Relaxed structures from a DFT study of interstitial H at the threading screw (c-type) dislocation in GaN (P63mc)

They can include metastable forms and reference structures, such as a clean host or a free molecule. Learned potentials proposed many of the starting structures, and made any amorphous part.

The defect in the dipole's cell (Ga336HN336, charge +1), relaxed in r2SCAN:
673
Lattice="17.5781 -19.2567 2.5678 20.6375 19.2567 -2.5087 0 0 10.3674" pbc="T T T"
N 16.972 10.525 -1.351
N 15.386 13.287 -1.41
N 20.146 10.544 -1.25
N 23.317 10.561 -1.304
N 24.897 13.33 -1.294
N 18.556 13.299 -1.204
N 21.725 13.32 -1.168
N 20.118 16.079 -0.958
N 23.293 16.093 -0.997
Ga 13.753 8.687 -0.928
Ga 26.518 8.738 -0.875
Ga 15.35 11.437 -0.815
Ga 15.347 5.941 -0.666
Ga 24.918 5.99 -0.663
Ga 16.944 8.692 -0.693
Ga 23.329 8.728 -0.664
Ga 24.925 11.48 -0.73
Ga 20.138 8.71 -0.602
Ga 18.542 11.446 -0.63
Ga 21.733 11.467 -0.602
Ga 16.945 14.186 -0.596
Ga 18.543 5.957 -0.513
Ga 21.733 5.974 -0.51
Ga 20.131 14.206 -0.471
Ga 23.323 14.221 -0.515
N 4.247 3.237 -0.256
Ga 16.956 3.207 -0.331
Ga 20.145 3.22 -0.278
Ga 23.324 3.24 -0.336
Ga 18.522 16.947 -0.257
Ga 21.707 16.962 -0.234
Ga 12.199 0.46 0.015
Ga 15.387 0.464 -0.012
Ga 18.572 0.467 0.002
Ga 21.744 0.479 0.014
Ga 24.892 0.508 -0.005
N 7.495 3.225 0.052
N 32.801 3.221 0.059
N 9.263 0.385 0.23
Ga 2.633 2.285 0.227
Ga 5.828 2.283 0.347
Ga 23.386 -2.27 0.378
Ga 34.465 2.267 0.4
N 28.26 -3.179 0.472
Ga 13.828 -2.282 0.479
N 9.053 5.941 0.494
N 31.233 5.972 0.509
Ga 26.564 -2.257 0.61
N 29.598 3.217 0.726
N 10.621 8.691 0.684
Ga 24.981 -5.028 0.774
N 8.948 -3.143 0.774
Ga 31.263 2.279 0.797
N 10.74 3.207 0.8
N 29.66 8.735 0.753
N 7.431 -5.922 0.92
Ga 12.247 -5.018 0.909
Ga 10.635 -2.241 0.935
Ga 9.051 2.38 0.866
Ga 7.395 5.025 0.866
Ga 32.881 5.039 0.878
N 12.224 5.935 0.963
N 28.068 5.969 0.962
N 13.795 8.683 1.027
Ga 10.654 -7.762 1.149
N 31.39 -3.182 1.115
Ga 8.986 7.768 1.141
N 26.488 8.733 1.079
N 15.395 11.42 1.138
Ga 28.153 -5.023 1.169
N 24.902 11.497 1.224
N 5.813 -3.163 1.311
N 15.375 5.911 1.291
N 24.909 5.951 1.291
N 16.969 8.674 1.261
N 23.319 8.717 1.29
N 18.562 11.443 1.323
Ga 29.742 -7.805 1.431
Ga 9.065 -4.979 1.363
N 13.803 3.13 1.431
N 26.507 3.166 1.367
Ga 10.584 5.016 1.383
Ga 29.713 5.043 1.361
N 18.557 5.925 1.442
N 21.736 5.941 1.445
N 20.145 8.696 1.351
N 21.73 11.475 1.352
N 16.993 14.18 1.358
N 23.311 14.251 1.44
Ga 7.479 -7.763 1.504
N 34.537 -3.191 1.486
Ga 29.733 -2.247 1.499
Ga 12.165 7.775 1.526
N 20.142 14.229 1.483
N 16.976 3.159 1.626
N 23.339 3.178 1.62
Ga 28.116 7.815 1.563
Ga 13.759 10.518 1.632
Ga 31.331 -5.056 1.661
N 7.162 -0.371 1.657
N 28.263 0.343 1.717
N 20.159 3.173 1.678
Ga 26.524 10.572 1.721
N 18.549 16.984 1.7
N 21.715 17 1.721
Ga 5.877 -5.028 1.783
N 1.022 -0.411 1.846
N 4.163 -0.391 1.8
Ga 26.53 5.053 1.836
Ga 15.35 7.771 1.83
Ga 15.375 13.23 1.82
Ga 7.398 -2.252 1.884
N 32.881 -0.406 1.895
N 36.071 -0.416 1.904
N 15.417 0.39 1.944
Ga 28.129 2.28 1.876
Ga 13.754 5.019 1.86
Ga 24.932 7.81 1.857
Ga 16.956 10.51 1.88
Ga 23.337 10.558 1.926
Ga 24.931 13.32 1.934
N 29.561 -0.318 2.035
N 12.252 0.284 1.971
N 18.593 0.414 1.958
N 21.78 0.421 1.971
N 24.981 0.408 1.957
Ga 12.232 2.214 2.048
Ga 18.549 7.781 1.991
Ga 21.742 7.798 2.001
Ga 20.148 10.533 1.981
Ga 18.559 13.258 2.028
Ga 32.92 -2.342 2.111
Ga 16.952 5.034 2.091
Ga 23.339 5.055 2.091
Ga 21.739 13.297 2.062
N 18.607 -16.025 2.249
Ga 4.25 -2.28 2.182
N 2.618 2.349 2.183
Ga 20.148 5.045 2.161
Ga 23.325 16.056 2.23
N 15.393 -16.03 2.311
N 17.02 -2.339 2.275
N 20.213 -2.329 2.258
N 23.415 -2.328 2.337
Ga 8.806 0.341 2.304
Ga 15.383 2.283 2.312
Ga 24.939 2.307 2.293
N 5.804 2.378 2.297
Ga 20.136 16.033 2.268
N 13.839 -2.363 2.431
Ga 18.566 2.295 2.394
Ga 21.753 2.304 2.397
N 34.441 2.35 2.36
N 17.002 -13.29 2.506
N 20.212 -13.288 2.507
N 18.617 -5.072 2.482
N 21.814 -5.068 2.528
N 18.611 -10.55 2.605
N 17.015 -7.812 2.63
N 20.216 -7.81 2.612
N 15.422 -5.08 2.583
N 26.643 -2.364 2.586
Ga 2.603 0.46 2.583
Ga 5.717 0.473 2.579
N 13.796 -13.286 2.673
N 23.425 -13.296 2.685
N 21.817 -10.551 2.678
N 15.408 -10.549 2.69
N 23.415 -7.809 2.747
N 25.009 -5.064 2.73
Ga 13.848 -0.461 2.749
Ga 17.008 -0.456 2.696
Ga 26.563 -0.455 2.745
Ga 20.184 -0.449 2.7
Ga 23.369 -0.44 2.73
Ga 34.502 0.443 2.662
Ga 37.661 0.449 2.659
Ga 17.018 -16.978 2.801
N 13.816 -7.814 2.799
Ga 31.363 0.466 2.751
N 8.965 2.267 2.822
N 31.248 2.352 2.78
N 7.423 5.056 2.819
N 32.851 5.081 2.833
N 25.016 -10.562 2.907
N 12.203 -10.533 2.923
N 12.235 -5.09 2.861
N 10.68 -2.423 2.895
N 26.6 -7.819 3.024
Ga 18.618 -3.203 2.975
Ga 21.802 -3.196 3.01
Ga 4.204 3.21 2.971
Ga 15.426 -14.226 3.136
Ga 18.611 -14.223 3.059
Ga 21.795 -14.225 3.142
N 10.613 -7.768 3.105
N 28.191 -5.108 3.124
Ga 15.447 -3.21 3.065
Ga 10.718 -0.536 3.102
N 9.033 7.759 3.099
Ga 17.022 -11.47 3.24
Ga 20.205 -11.469 3.237
Ga 17.031 -5.959 3.202
Ga 20.21 -5.955 3.178
Ga 24.991 -3.184 3.182
Ga 15.436 -8.714 3.345
Ga 18.618 -8.713 3.255
Ga 21.798 -8.713 3.317
Ga 23.388 -5.953 3.303
N 9.012 -4.99 3.324
Ga 7.379 3.176 3.265
Ga 32.889 3.208 3.26
N 10.629 4.965 3.344
N 29.649 5.023 3.321
Ga 13.835 -11.457 3.398
Ga 23.385 -11.476 3.396
N 29.787 -7.82 3.387
Ga 13.857 -5.969 3.385
Ga 12.305 -3.238 3.363
N 29.9 -2.574 3.429
Ga 24.972 -8.726 3.529
N 7.436 -7.752 3.461
N 12.207 7.744 3.484
N 28.074 7.799 3.519
Ga 12.244 -8.695 3.578
Ga 26.546 -5.98 3.594
N 31.418 -5.122 3.609
N 13.793 10.518 3.589
Ga 10.656 -11.453 3.702
Ga 10.658 -5.927 3.729
N 5.846 -4.98 3.741
Ga 28.161 -3.291 3.682
Ga 8.982 5.918 3.719
Ga 31.296 5.959 3.731
N 26.491 10.568 3.676
N 7.429 -2.171 3.843
N 27.991 2.254 3.838
N 13.799 4.979 3.818
N 26.472 5.039 3.791
N 15.381 7.755 3.785
N 24.902 7.801 3.811
N 16.97 10.525 3.834
N 15.382 13.287 3.773
Ga 9.067 -8.685 3.911
Ga 28.149 -8.731 3.857
Ga 29.665 3.193 3.931
N 18.558 7.772 3.944
Ga 10.574 8.688 3.913
N 20.145 10.544 3.934
N 23.317 10.56 3.88
N 24.896 13.33 3.89
Ga 29.747 -5.996 4.015
Ga 9.081 -3.162 3.978
N 33.022 -2.385 4.044
N 12.244 2.172 3.992
Ga 10.567 3.132 3.993
N 16.972 5.006 4.045
N 23.313 5.036 4.043
N 21.731 7.79 3.954
Ga 29.704 8.732 3.978
N 18.551 13.301 3.982
N 21.723 13.321 4.016
Ga 7.48 -5.925 4.148
N 4.255 -2.233 4.138
Ga 29.644 -0.816 4.052
N 20.146 5.022 4.114
N 24.886 2.281 4.243
Ga 12.156 5.923 4.19
Ga 28.106 5.98 4.175
N 20.113 16.081 4.224
N 23.29 16.093 4.187
N 15.387 2.243 4.266
N 18.564 2.261 4.348
Ga 13.752 8.686 4.256
Ga 26.52 8.736 4.306
Ga 31.383 -3.345 4.365
N 21.735 2.272 4.35
Ga 15.348 11.437 4.369
Ga 5.897 -3.174 4.536
N 2.644 0.5 4.536
N 5.848 0.534 4.511
Ga 15.347 5.941 4.518
Ga 24.922 5.988 4.518
Ga 16.944 8.693 4.491
Ga 23.33 8.727 4.519
Ga 24.925 11.48 4.453
N 34.517 0.488 4.61
N 37.677 0.489 4.615
Ga 26.51 3.255 4.587
Ga 20.138 8.71 4.582
Ga 18.54 11.447 4.556
Ga 21.733 11.467 4.582
Ga 16.937 14.186 4.598
Ga 34.56 -3.3 4.727
N 13.779 -0.51 4.705
N 16.981 -0.493 4.651
N 20.162 -0.485 4.654
N 23.315 -0.482 4.682
N 26.39 -0.49 4.699
N 31.308 0.082 4.687
Ga 13.746 3.194 4.654
Ga 18.543 5.957 4.671
Ga 21.734 5.974 4.674
Ga 20.128 14.207 4.713
Ga 23.321 14.222 4.669
N 17.003 -16.919 4.759
Ga 23.327 3.241 4.845
N 18.604 -3.228 4.93
Ga 7.507 -0.403 4.897
Ga 28 0.504 4.884
N 4.249 3.238 4.928
Ga 16.956 3.208 4.852
Ga 20.146 3.221 4.905
Ga 18.512 16.948 4.926
N 18.605 -14.177 5.013
N 15.396 -3.232 5.021
N 21.808 -3.226 4.966
Ga 33.036 -0.665 4.959
Ga 4.259 -0.45 5.034
Ga 21.702 16.962 4.951
N 15.408 -14.181 5.091
N 21.802 -14.17 5.095
N 20.216 -5.966 5.132
N 25.015 -3.226 5.142
Ga 1.063 -0.466 5.076
Ga 36.104 -0.484 5.139
N 10.465 -0.407 5.083
N 17.009 -11.442 5.193
N 20.211 -11.44 5.19
N 18.613 -8.704 5.208
N 17.01 -5.966 5.156
Ga 12.199 0.46 5.199
Ga 15.387 0.464 5.172
Ga 18.57 0.467 5.186
Ga 21.737 0.48 5.198
Ga 24.876 0.511 5.177
N 7.496 3.226 5.237
N 32.872 3.314 5.225
N 23.412 -11.454 5.35
N 15.409 -8.7 5.298
N 21.817 -8.708 5.271
N 13.799 -5.96 5.341
N 23.421 -5.969 5.26
N 12.169 -3.204 5.326
N 13.809 -11.435 5.351
N 9.264 0.386 5.414
Ga 2.636 2.286 5.411
Ga 15.426 -16.059 5.54
Ga 18.606 -16.051 5.476
N 12.202 -8.696 5.534
N 25.016 -8.726 5.486
Ga 17.011 -2.285 5.504
Ga 20.197 -2.281 5.486
Ga 5.829 2.284 5.532
N 26.615 -5.973 5.554
N 28.226 -3.203 5.646
Ga 23.381 -2.269 5.563
Ga 34.474 2.253 5.589
Ga 17.021 -13.299 5.735
Ga 20.199 -13.297 5.736
N 10.612 -11.458 5.661
N 10.593 -5.93 5.688
Ga 18.615 -5.035 5.711
Ga 13.828 -2.282 5.663
N 9.055 5.945 5.678
N 31.241 5.986 5.699
Ga 18.614 -10.543 5.835
N 28.198 -8.738 5.815
Ga 20.209 -7.789 5.843
Ga 15.431 -5.035 5.813
Ga 21.8 -5.033 5.758
Ga 26.552 -2.246 5.788
Ga 13.846 -13.288 5.885
Ga 23.38 -13.306 5.912
Ga 15.434 -10.538 5.917
Ga 21.797 -10.546 5.908
N 9.023 -8.694 5.867
Ga 17.025 -7.787 5.86
N 29.544 3.31 5.891
N 10.623 8.699 5.869
N 29.657 8.743 5.936
Ga 13.839 -7.783 6.029
Ga 23.392 -7.793 5.977
N 29.787 -5.969 5.973
Ga 24.978 -5.028 5.959
N 8.947 -3.143 5.957
Ga 9.052 2.381 6.05
N 10.741 3.208 5.984
Ga 7.397 5.027 6.05
Ga 24.981 -10.562 6.136
Ga 12.246 -10.533 6.149
N 7.431 -5.922 6.104
Ga 12.246 -5.017 6.092
Ga 10.635 -2.241 6.119
Ga 31.321 2.865 6.15
Ga 32.944 5.143 6.078
N 12.224 5.938 6.146
N 28.03 6.012 6.135
N 13.795 8.691 6.211
Ga 10.653 -7.761 6.331
Ga 26.567 -7.799 6.255
N 31.36 -3.186 6.299
Ga 8.989 7.773 6.325
N 26.476 8.749 6.261
N 15.392 11.438 6.322
Ga 28.141 -5.03 6.36
N 16.966 8.682 6.445
N 24.896 11.503 6.407
Ga 9.064 -4.979 6.547
N 5.812 -3.163 6.495
N 26.497 3.186 6.543
N 15.375 5.914 6.474
N 24.899 5.96 6.474
N 20.14 8.702 6.535
N 23.313 8.722 6.473
N 18.555 11.459 6.508
N 21.726 11.479 6.535
N 16.975 14.223 6.549
Ga 29.74 -7.808 6.615
N 13.803 3.131 6.615
Ga 10.585 5.018 6.567
Ga 29.661 5.141 6.554
N 18.554 5.928 6.625
N 21.731 5.946 6.628
N 23.307 14.254 6.624
Ga 7.478 -7.763 6.687
N 34.516 -3.193 6.685
Ga 29.686 -2.3 6.698
Ga 31.192 0.39 6.674
Ga 12.166 7.779 6.71
N 20.137 14.235 6.666
Ga 31.326 -5.062 6.843
N 7.161 -0.371 6.841
N 28.206 0.386 6.849
N 16.976 3.16 6.809
N 23.335 3.184 6.802
Ga 28.101 7.845 6.75
Ga 13.759 10.528 6.817
N 32.897 -0.436 6.938
N 20.157 3.176 6.861
Ga 26.519 10.582 6.906
N 18.548 16.994 6.878
N 21.711 17.001 6.905
Ga 5.876 -5.028 6.967
N 1.014 -0.411 7.031
N 4.16 -0.391 6.984
Ga 13.754 5.021 7.044
Ga 26.514 5.067 7.025
Ga 15.349 7.775 7.013
Ga 24.926 7.818 7.041
Ga 15.369 13.251 7.006
Ga 7.396 -2.251 7.068
N 36.043 -0.413 7.097
N 15.416 0.391 7.127
N 18.593 0.415 7.142
N 24.976 0.419 7.141
Ga 28.11 2.313 7.078
Ga 16.952 10.52 7.064
Ga 23.333 10.562 7.11
Ga 24.928 13.324 7.118
N 29.477 -0.305 7.151
N 12.252 0.285 7.154
N 21.778 0.424 7.155
Ga 12.232 2.215 7.231
Ga 18.546 7.785 7.174
Ga 21.738 7.803 7.185
Ga 20.142 10.542 7.165
Ga 18.545 13.28 7.21
Ga 21.734 13.301 7.245
Ga 32.892 -2.326 7.309
Ga 16.951 5.036 7.275
Ga 20.145 5.047 7.345
Ga 23.333 5.06 7.275
N 18.61 -16.024 7.432
Ga 4.248 -2.28 7.366
N 20.215 -2.328 7.442
N 2.617 2.349 7.367
Ga 23.322 16.058 7.414
N 15.395 -16.03 7.499
N 17.021 -2.338 7.459
N 23.419 -2.323 7.522
Ga 8.805 0.341 7.488
Ga 15.383 2.284 7.495
Ga 24.934 2.317 7.476
N 34.44 2.326 7.543
N 5.804 2.378 7.481
Ga 20.128 16.038 7.452
N 13.84 -2.362 7.614
Ga 18.565 2.296 7.577
Ga 21.751 2.306 7.581
N 17.01 -13.288 7.69
N 20.216 -13.286 7.691
N 18.62 -5.07 7.665
N 21.819 -5.065 7.712
N 13.833 -13.243 7.844
N 18.615 -10.548 7.789
N 17.02 -7.807 7.813
N 20.219 -7.808 7.796
N 15.424 -5.079 7.767
N 26.654 -2.331 7.766
Ga 37.645 0.447 7.843
Ga 2.598 0.459 7.767
Ga 5.715 0.473 7.763
N 23.428 -13.292 7.869
N 15.42 -10.535 7.871
N 21.82 -10.548 7.862
N 23.419 -7.803 7.932
N 25.017 -5.052 7.914
Ga 13.848 -0.46 7.932
Ga 17.008 -0.455 7.88
Ga 20.184 -0.448 7.884
Ga 23.368 -0.435 7.914
Ga 26.558 -0.429 7.937
Ga 34.434 0.42 7.86
N 31.26 2.275 7.912
Ga 17.023 -16.977 7.984
N 13.819 -7.81 7.982
N 12.235 -5.088 8.044
N 8.966 2.267 8.006
N 7.424 5.056 8.003
N 32.851 5.056 8.027
N 25.021 -10.554 8.092
N 12.209 -10.525 8.107
N 10.68 -2.422 8.079
Ga 18.616 -14.222 8.243
N 26.609 -7.797 8.21
Ga 15.447 -3.208 8.248
Ga 18.62 -3.201 8.158
Ga 21.806 -3.193 8.194
Ga 4.203 3.21 8.155
Ga 15.438 -14.224 8.319
Ga 21.798 -14.223 8.326
N 10.613 -7.764 8.289
N 28.213 -5.043 8.32
Ga 10.718 -0.535 8.285
N 9.034 7.761 8.282
Ga 17.027 -11.467 8.424
Ga 20.208 -11.467 8.421
Ga 18.621 -8.711 8.438
Ga 17.034 -5.956 8.386
Ga 20.214 -5.953 8.362
Ga 25.006 -3.171 8.362
Ga 7.379 3.176 8.449
Ga 15.442 -8.704 8.529
Ga 21.802 -8.71 8.501
Ga 23.396 -5.946 8.487
N 9.012 -4.988 8.508
Ga 12.305 -3.237 8.546
Ga 32.902 3.167 8.476
N 10.63 4.966 8.528
N 29.639 5.036 8.504
Ga 23.389 -11.471 8.58
Ga 13.853 -11.428 8.585
N 29.789 -7.801 8.572
N 7.434 -7.748 8.645
Ga 13.858 -5.966 8.568
N 29.945 -2.413 8.65
Ga 24.98 -8.715 8.713
N 12.208 7.745 8.668
N 28.072 7.803 8.706
Ga 12.246 -8.687 8.762
Ga 26.566 -5.95 8.778
N 31.417 -5.078 8.794
N 13.795 10.518 8.772
Ga 10.657 -11.43 8.888
Ga 10.658 -5.924 8.913
N 5.844 -4.978 8.925
Ga 28.211 -3.209 8.89
Ga 8.982 5.919 8.902
Ga 31.298 5.956 8.923
N 26.49 10.569 8.861
Ga 28.154 -8.721 9.041
N 7.429 -2.171 9.027
N 27.966 2.26 9.018
N 13.8 4.98 9.001
N 26.467 5.044 8.979
N 15.381 7.756 8.969
N 24.9 7.803 8.995
Ga 9.066 -8.677 9.095
H 31.552 1.094 9.122
N 18.559 7.772 9.127
N 21.731 7.79 9.137
Ga 10.575 8.689 9.096
Ga 29.753 -5.973 9.2
Ga 9.081 -3.16 9.162
Ga 29.834 -0.551 9.15
N 12.245 2.173 9.176
Ga 10.567 3.133 9.177
Ga 29.608 3.222 9.153
N 16.972 5.006 9.229
N 23.311 5.036 9.227
Ga 29.706 8.731 9.165
Ga 7.479 -5.921 9.332
N 4.253 -2.233 9.322
N 32.985 -2.238 9.265
N 20.145 5.022 9.298
N 15.387 2.243 9.449
N 24.88 2.279 9.427
Ga 12.157 5.923 9.374
Ga 28.099 5.988 9.377
N 18.564 2.261 9.531
N 21.734 2.271 9.534
Ga 31.39 -3.295 9.551
Ga 5.896 -3.173 9.72
N 2.64 0.5 9.72
N 5.846 0.533 9.695
N 16.982 -0.493 9.835
N 20.166 -0.485 9.838
N 34.483 0.486 9.822
N 37.667 0.492 9.797
Ga 13.746 3.194 9.837
Ga 26.499 3.253 9.778
N 17.003 -16.921 9.94
Ga 34.525 -3.231 9.902
N 13.779 -0.51 9.888
N 23.327 -0.481 9.866
N 26.423 -0.485 9.898
N 31.337 0.55 9.972
N 18.605 -3.228 10.113
Ga 7.506 -0.403 10.08
Ga 28.052 0.465 10.109
N 18.604 -14.178 10.197
N 15.397 -3.232 10.204
N 21.811 -3.225 10.15
Ga 4.256 -0.45 10.217
N 15.403 -14.188 10.273
N 21.802 -14.169 10.279
N 17.01 -5.967 10.34
N 20.217 -5.966 10.316
N 25.023 -3.224 10.324
Ga 1.055 -0.463 10.257
Ga 32.899 -0.492 10.279
Ga 36.086 -0.479 10.311
N 10.465 -0.407 10.266
N 17.007 -11.445 10.377
N 20.21 -11.441 10.373
N 18.613 -8.705 10.392
N 23.424 -5.968 10.443
N 23.413 -11.453 10.533
N 13.807 -11.445 10.539
N 15.408 -8.703 10.483
N 21.818 -8.708 10.455
N 13.799 -5.96 10.525
N 12.169 -3.204 10.51
Ga 15.423 -16.069 10.72
Ga 18.604 -16.054 10.661
N 12.202 -8.698 10.718
N 25.019 -8.723 10.669
N 26.624 -5.965 10.736
Ga 17.011 -2.285 10.688
Ga 20.199 -2.281 10.669
N 10.612 -11.461 10.843
Ga 17.018 -13.304 10.918
Ga 20.198 -13.298 10.92
N 10.593 -5.931 10.872
Ga 18.616 -5.035 10.895
Ga 21.802 -5.033 10.941
Ga 18.613 -10.545 11.019
N 28.202 -8.735 10.998
Ga 17.025 -7.788 11.045
Ga 20.209 -7.789 11.026
Ga 15.431 -5.035 10.997
Ga 13.846 -13.298 11.089
Ga 23.38 -13.306 11.095
Ga 15.432 -10.542 11.105
Ga 21.797 -10.546 11.091
N 9.023 -8.695 11.051
Ga 13.838 -7.784 11.214
Ga 23.393 -7.792 11.16
N 29.798 -5.965 11.156
Ga 24.982 -10.561 11.319
Ga 12.245 -10.535 11.336
Ga 26.57 -7.796 11.436
